Relaxed crystal structures

Au7Sn2 (R-3m), relaxed in r2SCAN:
{"group": "R-3m", "cell": {"a": 5.684, "c": 41.055}, "sites": [["Au", "3a", 0, 0, 0], ["Au", "6c", 0, 0, 0.1104], ["Au", "6c", 0, 0, 0.2234], ["Au", "9d", 0.5, 0, 0.5], ["Au", "18h", 0.1644, 0.8356, 0.7201], ["Sn", "6c", 0, 0, 0.3898], ["Sn", "6c", 0, 0, 0.4627]]}

MgAu8Sn2 (Immm), relaxed in r2SCAN:
{"group": "Immm", "cell": {"a": 4.07, "b": 8.527, "c": 12.214}, "sites": [["Mg", "2a", 0, 0, 0], ["Au", "4h", 0, 0.2638, 0.5], ["Au", "4j", 0.5, 0, 0.1716], ["Au", "8l", 0, 0.2496, 0.1616], ["Sn", "4i", 0, 0, 0.3522]]}

Ca2Au15Sn2 (R-3m), relaxed in r2SCAN:
{"group": "R-3m", "cell": {"a": 9.775, "c": 13.93}, "sites": [["Ca", "6c", 0, 0, 0.3561], ["Au", "9d", 0.5, 0, 0.5], ["Au", "18f", 0.3409, 0, 0], ["Au", "18h", 0.1627, 0.8373, 0.5029], ["Sn", "6c", 0, 0, 0.1025]]}

La2Au6Sn (P-3m1), relaxed in r2SCAN:
{"group": "P-3m1", "cell": {"a": 6.473, "c": 5.62}, "sites": [["La", "2d", "1/3", "2/3", 0.1686], ["Au", "6i", 0.187, 0.813, 0.6737], ["Sn", "1a", 0, 0, 0]]}

Ca2Au6Sn (P-3m1), relaxed in r2SCAN:
{"group": "P-3m1", "cell": {"a": 6.353, "c": 5.567}, "sites": [["Ca", "2d", "1/3", "2/3", 0.167], ["Au", "6i", 0.1871, 0.8129, 0.6759], ["Sn", "1a", 0, 0, 0]]}
